Relaxed crystal structures

GaTiO3 (C2/m), relaxed in r2SCAN:
{"group": "C2/m", "cell": {"a": 12.644, "b": 3.027, "c": 5.967, "beta": 104.01}, "sites": [["Ga", "4i", 0.0884, 0, 0.7971], ["Ti", "4i", 0.3389, 0, 0.6757], ["O", "4i", 0.1603, 0, 0.1015], ["O", "4i", 0.171, 0, 0.5764], ["O", "4i", 0.4969, 0, 0.2578]]}

Ga2Ti4O9 (C2/c), relaxed in r2SCAN:
{"group": "C2/c", "cell": {"a": 8.723, "b": 5.042, "c": 17.266, "beta": 98.49}, "sites": [["Ga", "8f", 0.2234, 0.2441, 0.4298], ["Ti", "8f", 0.0209, 0.254, 0.8327], ["Ti", "8f", 0.1456, 0.225, 0.1882], ["O", "4e", 0, 0.4164, 0.25], ["O", "8f", 0.0388, 0.0753, 0.3838], ["O", "8f", 0.1251, 0.434, 0.6202], ["O", "8f", 0.1526, 0.1108, 0.7517], ["O", "8f", 0.2115, 0.4193, 0.8792]]}

GaTi4O3 (Cm), relaxed in r2SCAN:
{"group": "Cm", "cell": {"a": 25.085, "b": 2.958, "c": 5.117, "beta": 93.66}, "sites": [["Ga", "2a", 0, 0, 0], ["Ga", "2a", 0.4973, 0, 0.5006], ["Ti", "2a", 0.0788, 0, 0.3611], ["Ti", "2a", 0.1829, 0, 0.0576], ["Ti", "2a", 0.2716, 0, 0.4172], ["Ti", "2a", 0.3746, 0, 0.1056], ["Ti", "2a", 0.5792, 0, 0.8574], ["Ti", "2a", 0.6829, 0, 0.5573], ["Ti", "2a", 0.7724, 0, 0.9186], ["Ti", "2a", 0.8752, 0, 0.6461], ["O", "2a", 0.1319, 0, 0.7086], ["O", "2a", 0.3219, 0, 0.7623], ["O", "2a", 0.4173, 0, 0.4737], ["O", "2a", 0.6315, 0, 0.2085], ["O", "2a", 0.8259, 0, 0.2776], ["O", "2a", 0.9227, 0, 0.9783]]}

GaTi21O11 (R3m), relaxed in r2SCAN:
{"group": "R3m", "cell": {"a": 2.952, "c": 159.746}, "sites": [["Ga", "3a", 0, 0, 0.3333], ["Ti", "3a", 0, 0, 0.6793], ["Ti", "3a", 0, 0, 0.7095], ["Ti", "3a", 0, 0, 0.7396], ["Ti", "3a", 0, 0, 0.7698], ["Ti", "3a", 0, 0, 0.7999], ["Ti", "3a", 0, 0, 0.83], ["Ti", "3a", 0, 0, 0.8601], ["Ti", "3a", 0, 0, 0.8903], ["Ti", "3a", 0, 0, 0.9204], ["Ti", "3a", 0, 0, 0.9505], ["Ti", "3a", 0, 0, 0.9808], ["Ti", "3a", 0, 0, 0.3622], ["Ti", "3a", 0, 0, 0.3924], ["Ti", "3a", 0, 0, 0.4225], ["Ti", "3a", 0, 0, 0.4526], ["Ti", "3a", 0, 0, 0.4827], ["Ti", "3a", 0, 0, 0.5129], ["Ti", "3a", 0, 0, 0.543], ["Ti", "3a", 0, 0, 0.5731], ["Ti", "3a", 0, 0, 0.6032], ["Ti", "3a", 0, 0, 0.6335], ["O", "3a", 0, 0, 0.0209], ["O", "3a", 0, 0, 0.0509], ["O", "3a", 0, 0, 0.0811], ["O", "3a", 0, 0, 0.1112], ["O", "3a", 0, 0, 0.1413], ["O", "3a", 0, 0, 0.1714], ["O", "3a", 0, 0, 0.2016], ["O", "3a", 0, 0, 0.2317], ["O", "3a", 0, 0, 0.2618], ["O", "3a", 0, 0, 0.2919], ["O", "3a", 0, 0, 0.3212]]}

GaTi4O3 (P-3m1), relaxed in r2SCAN:
{"group": "P-3m1", "cell": {"a": 2.964, "c": 13.652}, "sites": [["Ga", "1a", 0, 0, 0], ["Ti", "2d", "1/3", "2/3", 0.238], ["Ti", "2d", "1/3", "2/3", 0.5933], ["O", "1b", 0, 0, 0.5], ["O", "2c", 0, 0, 0.1643]]}

Ga2Ti5O3 (P3m1), relaxed in r2SCAN:
{"group": "P3m1", "cell": {"a": 2.941, "c": 17.533}, "sites": [["Ga", "1b", "1/3", "2/3", 0], ["Ti", "1c", "2/3", "1/3", 0.1212], ["O", "1a", 0, 0, 0.1958], ["Ti", "1b", "1/3", "2/3", 0.2691], ["Ti", "1c", "2/3", "1/3", 0.3957], ["O", "1a", 0, 0, 0.4696], ["Ti", "1b", "1/3", "2/3", 0.5447], ["Ti", "1c", "2/3", "1/3", 0.674], ["O", "1a", 0, 0, 0.7349], ["Ga", "1a", 0, 0, 0.8561]]}

Ga2Ti5O3 (R3m), relaxed in r2SCAN:
{"group": "R3m", "cell": {"a": 2.939, "c": 52.801}, "sites": [["Ga", "3a", 0, 0, 0.3333], ["Ga", "3a", 0, 0, 0.2832], ["Ti", "3a", 0, 0, 0.7067], ["Ti", "3a", 0, 0, 0.4224], ["Ti", "3a", 0, 0, 0.7978], ["Ti", "3a", 0, 0, 0.514], ["Ti", "3a", 0, 0, 0.8903], ["O", "3a", 0, 0, 0.0647], ["O", "3a", 0, 0, 0.1557], ["O", "3a", 0, 0, 0.2439]]}

Ga2Ti43O22 (P3m1), relaxed in r2SCAN:
{"group": "P3m1", "cell": {"a": 2.949, "c": 109.133}, "sites": [["Ga", "1a", 0, 0, 0.0001], ["Ga", "1a", 0, 0, 0.9757], ["Ti", "1c", "2/3", "1/3", 0.0197], ["Ti", "1c", "2/3", "1/3", 0.0638], ["Ti", "1c", "2/3", "1/3", 0.108], ["Ti", "1c", "2/3", "1/3", 0.1522], ["Ti", "1c", "2/3", "1/3", 0.1963], ["Ti", "1c", "2/3", "1/3", 0.2404], ["Ti", "1c", "2/3", "1/3", 0.2845], ["Ti", "1c", "2/3", "1/3", 0.3287], ["Ti", "1c", "2/3", "1/3", 0.3728], ["Ti", "1c", "2/3", "1/3", 0.4169], ["Ti", "1c", "2/3", "1/3", 0.461], ["Ti", "1c", "2/3", "1/3", 0.5052], ["Ti", "1c", "2/3", "1/3", 0.5493], ["Ti", "1c", "2/3", "1/3", 0.5934], ["Ti", "1c", "2/3", "1/3", 0.6375], ["Ti", "1c", "2/3", "1/3", 0.6816], ["Ti", "1c", "2/3", "1/3", 0.7258], ["Ti", "1c", "2/3", "1/3", 0.7699], ["Ti", "1c", "2/3", "1/3", 0.814], ["Ti", "1c", "2/3", "1/3", 0.8582], ["Ti", "1c", "2/3", "1/3", 0.9023], ["Ti", "1c", "2/3", "1/3", 0.9469], ["Ti", "1b", "1/3", "2/3", 0.0435], ["Ti", "1b", "1/3", "2/3", 0.0877], ["Ti", "1b", "1/3", "2/3", 0.1318], ["Ti", "1b", "1/3", "2/3", 0.1759], ["Ti", "1b", "1/3", "2/3", 0.22], ["Ti", "1b", "1/3", "2/3", 0.2641], ["Ti", "1b", "1/3", "2/3", 0.3083], ["Ti", "1b", "1/3", "2/3", 0.3524], ["Ti", "1b", "1/3", "2/3", 0.3965], ["Ti", "1b", "1/3", "2/3", 0.4406], ["Ti", "1b", "1/3", "2/3", 0.4848], ["Ti", "1b", "1/3", "2/3", 0.5289], ["Ti", "1b", "1/3", "2/3", 0.573], ["Ti", "1b", "1/3", "2/3", 0.6171], ["Ti", "1b", "1/3", "2/3", 0.6613], ["Ti", "1b", "1/3", "2/3", 0.7054], ["Ti", "1b", "1/3", "2/3", 0.7495], ["Ti", "1b", "1/3", "2/3", 0.7936], ["Ti", "1b", "1/3", "2/3", 0.8378], ["Ti", "1b", "1/3", "2/3", 0.8819], ["Ti", "1b", "1/3", "2/3", 0.9261], ["O", "1a", 0, 0, 0.0318], ["O", "1a", 0, 0, 0.0758], ["O", "1a", 0, 0, 0.1199], ["O", "1a", 0, 0, 0.164], ["O", "1a", 0, 0, 0.2081], ["O", "1a", 0, 0, 0.2523], ["O", "1a", 0, 0, 0.2964], ["O", "1a", 0, 0, 0.3405], ["O", "1a", 0, 0, 0.3846], ["O", "1a", 0, 0, 0.4288], ["O", "1a", 0, 0, 0.4729], ["O", "1a", 0, 0, 0.517], ["O", "1a", 0, 0, 0.5611], ["O", "1a", 0, 0, 0.6053], ["O", "1a", 0, 0, 0.6494], ["O", "1a", 0, 0, 0.6935], ["O", "1a", 0, 0, 0.7376], ["O", "1a", 0, 0, 0.7818], ["O", "1a", 0, 0, 0.8259], ["O", "1a", 0, 0, 0.87], ["O", "1a", 0, 0, 0.9141], ["O", "1a", 0, 0, 0.9566]]}

Ga2Ti49O25 (P3m1), relaxed in r2SCAN:
{"group": "P3m1", "cell": {"a": 2.95, "c": 123.522}, "sites": [["Ga", "1b", "1/3", "2/3", 0], ["Ga", "1b", "1/3", "2/3", 0.9787], ["Ti", "1c", "2/3", "1/3", 0.0171], ["Ti", "1c", "2/3", "1/3", 0.0559], ["Ti", "1c", "2/3", "1/3", 0.0949], ["Ti", "1c", "2/3", "1/3", 0.1339], ["Ti", "1c", "2/3", "1/3", 0.1729], ["Ti", "1c", "2/3", "1/3", 0.2119], ["Ti", "1c", "2/3", "1/3", 0.2508], ["Ti", "1c", "2/3", "1/3", 0.2898], ["Ti", "1c", "2/3", "1/3", 0.3288], ["Ti", "1c", "2/3", "1/3", 0.3678], ["Ti", "1c", "2/3", "1/3", 0.4067], ["Ti", "1c", "2/3", "1/3", 0.4457], ["Ti", "1c", "2/3", "1/3", 0.4847], ["Ti", "1c", "2/3", "1/3", 0.5237], ["Ti", "1c", "2/3", "1/3", 0.5627], ["Ti", "1c", "2/3", "1/3", 0.6016], ["Ti", "1c", "2/3", "1/3", 0.6406], ["Ti", "1c", "2/3", "1/3", 0.6796], ["Ti", "1c", "2/3", "1/3", 0.7186], ["Ti", "1c", "2/3", "1/3", 0.7575], ["Ti", "1c", "2/3", "1/3", 0.7965], ["Ti", "1c", "2/3", "1/3", 0.8355], ["Ti", "1c", "2/3", "1/3", 0.8745], ["Ti", "1c", "2/3", "1/3", 0.9134], ["Ti", "1c", "2/3", "1/3", 0.9531], ["Ti", "1b", "1/3", "2/3", 0.0379], ["Ti", "1b", "1/3", "2/3", 0.0769], ["Ti", "1b", "1/3", "2/3", 0.1159], ["Ti", "1b", "1/3", "2/3", 0.1549], ["Ti", "1b", "1/3", "2/3", 0.1938], ["Ti", "1b", "1/3", "2/3", 0.2328], ["Ti", "1b", "1/3", "2/3", 0.2718], ["Ti", "1b", "1/3", "2/3", 0.3108], ["Ti", "1b", "1/3", "2/3", 0.3498], ["Ti", "1b", "1/3", "2/3", 0.3887], ["Ti", "1b", "1/3", "2/3", 0.4277], ["Ti", "1b", "1/3", "2/3", 0.4667], ["Ti", "1b", "1/3", "2/3", 0.5057], ["Ti", "1b", "1/3", "2/3", 0.5446], ["Ti", "1b", "1/3", "2/3", 0.5836], ["Ti", "1b", "1/3", "2/3", 0.6226], ["Ti", "1b", "1/3", "2/3", 0.6616], ["Ti", "1b", "1/3", "2/3", 0.7005], ["Ti", "1b", "1/3", "2/3", 0.7395], ["Ti", "1b", "1/3", "2/3", 0.7785], ["Ti", "1b", "1/3", "2/3", 0.8175], ["Ti", "1b", "1/3", "2/3", 0.8565], ["Ti", "1b", "1/3", "2/3", 0.8954], ["Ti", "1b", "1/3", "2/3", 0.9345], ["O", "1a", 0, 0, 0.0276], ["O", "1a", 0, 0, 0.0664], ["O", "1a", 0, 0, 0.1054], ["O", "1a", 0, 0, 0.1444], ["O", "1a", 0, 0, 0.1834], ["O", "1a", 0, 0, 0.2223], ["O", "1a", 0, 0, 0.2613], ["O", "1a", 0, 0, 0.3003], ["O", "1a", 0, 0, 0.3393], ["O", "1a", 0, 0, 0.3783], ["O", "1a", 0, 0, 0.4172], ["O", "1a", 0, 0, 0.4562], ["O", "1a", 0, 0, 0.4952], ["O", "1a", 0, 0, 0.5342], ["O", "1a", 0, 0, 0.5731], ["O", "1a", 0, 0, 0.6121], ["O", "1a", 0, 0, 0.6511], ["O", "1a", 0, 0, 0.6901], ["O", "1a", 0, 0, 0.729], ["O", "1a", 0, 0, 0.768], ["O", "1a", 0, 0, 0.807], ["O", "1a", 0, 0, 0.846], ["O", "1a", 0, 0, 0.885], ["O", "1a", 0, 0, 0.9239], ["O", "1b", "1/3", "2/3", 0.9619]]}

GaTi32O16 (R3m), relaxed in r2SCAN:
{"group": "R3m", "cell": {"a": 2.954, "c": 238.963}, "sites": [["Ga", "3a", 0, 0, 0.3333], ["Ti", "3a", 0, 0, 0.6755], ["Ti", "3a", 0, 0, 0.6958], ["Ti", "3a", 0, 0, 0.7159], ["Ti", "3a", 0, 0, 0.7361], ["Ti", "3a", 0, 0, 0.7562], ["Ti", "3a", 0, 0, 0.7763], ["Ti", "3a", 0, 0, 0.7965], ["Ti", "3a", 0, 0, 0.8166], ["Ti", "3a", 0, 0, 0.8367], ["Ti", "3a", 0, 0, 0.8568], ["Ti", "3a", 0, 0, 0.877], ["Ti", "3a", 0, 0, 0.8971], ["Ti", "3a", 0, 0, 0.9172], ["Ti", "3a", 0, 0, 0.9374], ["Ti", "3a", 0, 0, 0.9575], ["Ti", "3a", 0, 0, 0.9777], ["Ti", "3a", 0, 0, 0.3516], ["Ti", "3a", 0, 0, 0.3718], ["Ti", "3a", 0, 0, 0.3919], ["Ti", "3a", 0, 0, 0.412], ["Ti", "3a", 0, 0, 0.4322], ["Ti", "3a", 0, 0, 0.4523], ["Ti", "3a", 0, 0, 0.4724], ["Ti", "3a", 0, 0, 0.4926], ["Ti", "3a", 0, 0, 0.5127], ["Ti", "3a", 0, 0, 0.5328], ["Ti", "3a", 0, 0, 0.553], ["Ti", "3a", 0, 0, 0.5731], ["Ti", "3a", 0, 0, 0.5932], ["Ti", "3a", 0, 0, 0.6134], ["Ti", "3a", 0, 0, 0.6335], ["Ti", "3a", 0, 0, 0.6537], ["O", "3a", 0, 0, 0.0237], ["O", "3a", 0, 0, 0.0438], ["O", "3a", 0, 0, 0.064], ["O", "3a", 0, 0, 0.0841], ["O", "3a", 0, 0, 0.1042], ["O", "3a", 0, 0, 0.1244], ["O", "3a", 0, 0, 0.1445], ["O", "3a", 0, 0, 0.1646], ["O", "3a", 0, 0, 0.1848], ["O", "3a", 0, 0, 0.2049], ["O", "3a", 0, 0, 0.225], ["O", "3a", 0, 0, 0.2452], ["O", "3a", 0, 0, 0.2653], ["O", "3a", 0, 0, 0.2854], ["O", "3a", 0, 0, 0.3055], ["O", "3a", 0, 0, 0.3251]]}

GaTi36O18 (P3m1), relaxed in r2SCAN:
{"group": "P3m1", "cell": {"a": 2.954, "c": 89.245}, "sites": [["Ga", "1a", 0, 0, 0], ["Ti", "1c", "2/3", "1/3", 0.0237], ["Ti", "1c", "2/3", "1/3", 0.0779], ["Ti", "1c", "2/3", "1/3", 0.1318], ["Ti", "1c", "2/3", "1/3", 0.1856], ["Ti", "1c", "2/3", "1/3", 0.2396], ["Ti", "1c", "2/3", "1/3", 0.2935], ["Ti", "1c", "2/3", "1/3", 0.3474], ["Ti", "1c", "2/3", "1/3", 0.4013], ["Ti", "1c", "2/3", "1/3", 0.4552], ["Ti", "1c", "2/3", "1/3", 0.5091], ["Ti", "1c", "2/3", "1/3", 0.563], ["Ti", "1c", "2/3", "1/3", 0.6168], ["Ti", "1c", "2/3", "1/3", 0.6708], ["Ti", "1c", "2/3", "1/3", 0.7247], ["Ti", "1c", "2/3", "1/3", 0.7786], ["Ti", "1c", "2/3", "1/3", 0.8324], ["Ti", "1c", "2/3", "1/3", 0.8864], ["Ti", "1c", "2/3", "1/3", 0.9404], ["Ti", "1b", "1/3", "2/3", 0.0487], ["Ti", "1b", "1/3", "2/3", 0.1028], ["Ti", "1b", "1/3", "2/3", 0.1567], ["Ti", "1b", "1/3", "2/3", 0.2106], ["Ti", "1b", "1/3", "2/3", 0.2645], ["Ti", "1b", "1/3", "2/3", 0.3184], ["Ti", "1b", "1/3", "2/3", 0.3723], ["Ti", "1b", "1/3", "2/3", 0.4262], ["Ti", "1b", "1/3", "2/3", 0.4801], ["Ti", "1b", "1/3", "2/3", 0.534], ["Ti", "1b", "1/3", "2/3", 0.5879], ["Ti", "1b", "1/3", "2/3", 0.6418], ["Ti", "1b", "1/3", "2/3", 0.6957], ["Ti", "1b", "1/3", "2/3", 0.7496], ["Ti", "1b", "1/3", "2/3", 0.8035], ["Ti", "1b", "1/3", "2/3", 0.8574], ["Ti", "1b", "1/3", "2/3", 0.9113], ["Ti", "1b", "1/3", "2/3", 0.9655], ["O", "1a", 0, 0, 0.0635], ["O", "1a", 0, 0, 0.1173], ["O", "1a", 0, 0, 0.1712], ["O", "1a", 0, 0, 0.2251], ["O", "1a", 0, 0, 0.279], ["O", "1a", 0, 0, 0.3329], ["O", "1a", 0, 0, 0.3868], ["O", "1a", 0, 0, 0.4407], ["O", "1a", 0, 0, 0.4946], ["O", "1a", 0, 0, 0.5485], ["O", "1a", 0, 0, 0.6024], ["O", "1a", 0, 0, 0.6563], ["O", "1a", 0, 0, 0.7102], ["O", "1a", 0, 0, 0.7641], ["O", "1a", 0, 0, 0.818], ["O", "1a", 0, 0, 0.8719], ["O", "1a", 0, 0, 0.9257], ["O", "1a", 0, 0, 0.978]]}

GaTi36O18 (P3m1), relaxed in LDA:
{"group": "P3m1", "cell": {"a": 2.931, "c": 86.653}, "sites": [["Ga", "1a", 0, 0, 0.0002], ["Ti", "1c", "2/3", "1/3", 0.0241], ["Ti", "1c", "2/3", "1/3", 0.078], ["Ti", "1c", "2/3", "1/3", 0.1318], ["Ti", "1c", "2/3", "1/3", 0.1856], ["Ti", "1c", "2/3", "1/3", 0.2394], ["Ti", "1c", "2/3", "1/3", 0.2933], ["Ti", "1c", "2/3", "1/3", 0.3471], ["Ti", "1c", "2/3", "1/3", 0.401], ["Ti", "1c", "2/3", "1/3", 0.4548], ["Ti", "1c", "2/3", "1/3", 0.5087], ["Ti", "1c", "2/3", "1/3", 0.5625], ["Ti", "1c", "2/3", "1/3", 0.6163], ["Ti", "1c", "2/3", "1/3", 0.6702], ["Ti", "1c", "2/3", "1/3", 0.724], ["Ti", "1c", "2/3", "1/3", 0.7778], ["Ti", "1c", "2/3", "1/3", 0.8317], ["Ti", "1c", "2/3", "1/3", 0.8855], ["Ti", "1c", "2/3", "1/3", 0.9396], ["Ti", "1b", "1/3", "2/3", 0.0497], ["Ti", "1b", "1/3", "2/3", 0.1037], ["Ti", "1b", "1/3", "2/3", 0.1576], ["Ti", "1b", "1/3", "2/3", 0.2114], ["Ti", "1b", "1/3", "2/3", 0.2652], ["Ti", "1b", "1/3", "2/3", 0.319], ["Ti", "1b", "1/3", "2/3", 0.3729], ["Ti", "1b", "1/3", "2/3", 0.4267], ["Ti", "1b", "1/3", "2/3", 0.4806], ["Ti", "1b", "1/3", "2/3", 0.5344], ["Ti", "1b", "1/3", "2/3", 0.5883], ["Ti", "1b", "1/3", "2/3", 0.6421], ["Ti", "1b", "1/3", "2/3", 0.6959], ["Ti", "1b", "1/3", "2/3", 0.7498], ["Ti", "1b", "1/3", "2/3", 0.8036], ["Ti", "1b", "1/3", "2/3", 0.8574], ["Ti", "1b", "1/3", "2/3", 0.9112], ["Ti", "1b", "1/3", "2/3", 0.9653], ["O", "1a", 0, 0, 0.0639], ["O", "1a", 0, 0, 0.1177], ["O", "1a", 0, 0, 0.1716], ["O", "1a", 0, 0, 0.2254], ["O", "1a", 0, 0, 0.2792], ["O", "1a", 0, 0, 0.3331], ["O", "1a", 0, 0, 0.3869], ["O", "1a", 0, 0, 0.4408], ["O", "1a", 0, 0, 0.4946], ["O", "1a", 0, 0, 0.5485], ["O", "1a", 0, 0, 0.6023], ["O", "1a", 0, 0, 0.6561], ["O", "1a", 0, 0, 0.71], ["O", "1a", 0, 0, 0.7638], ["O", "1a", 0, 0, 0.8176], ["O", "1a", 0, 0, 0.8715], ["O", "1a", 0, 0, 0.9253], ["O", "1a", 0, 0, 0.9778]]}

Ti2O (P-3m1), relaxed in LDA:
{"group": "P-3m1", "cell": {"a": 2.931, "c": 4.665}, "sites": [["Ti", "2d", "1/3", "2/3", 0.2608], ["O", "1a", 0, 0, 0]]}

GaTi36O18 (P-3m1), relaxed in r2SCAN:
{"group": "P-3m1", "cell": {"a": 2.948, "c": 88.863}, "sites": [["Ga", "1a", 0, 0, 0], ["Ti", "2d", "2/3", "1/3", 0.0246], ["Ti", "2d", "2/3", "1/3", 0.0788], ["Ti", "2d", "2/3", "1/3", 0.1331], ["Ti", "2d", "2/3", "1/3", 0.1873], ["Ti", "2d", "2/3", "1/3", 0.2415], ["Ti", "2d", "2/3", "1/3", 0.2957], ["Ti", "2d", "2/3", "1/3", 0.3499], ["Ti", "2d", "2/3", "1/3", 0.4041], ["Ti", "2d", "2/3", "1/3", 0.4583], ["Ti", "2d", "1/3", "2/3", 0.0538], ["Ti", "2d", "1/3", "2/3", 0.1081], ["Ti", "2d", "1/3", "2/3", 0.1623], ["Ti", "2d", "1/3", "2/3", 0.2165], ["Ti", "2d", "1/3", "2/3", 0.2707], ["Ti", "2d", "1/3", "2/3", 0.3249], ["Ti", "2d", "1/3", "2/3", 0.3791], ["Ti", "2d", "1/3", "2/3", 0.4333], ["Ti", "2d", "1/3", "2/3", 0.4875], ["O", "2c", 0, 0, 0.0395], ["O", "2c", 0, 0, 0.0935], ["O", "2c", 0, 0, 0.1477], ["O", "2c", 0, 0, 0.2019], ["O", "2c", 0, 0, 0.2561], ["O", "2c", 0, 0, 0.3103], ["O", "2c", 0, 0, 0.3645], ["O", "2c", 0, 0, 0.4187], ["O", "2c", 0, 0, 0.4729]]}
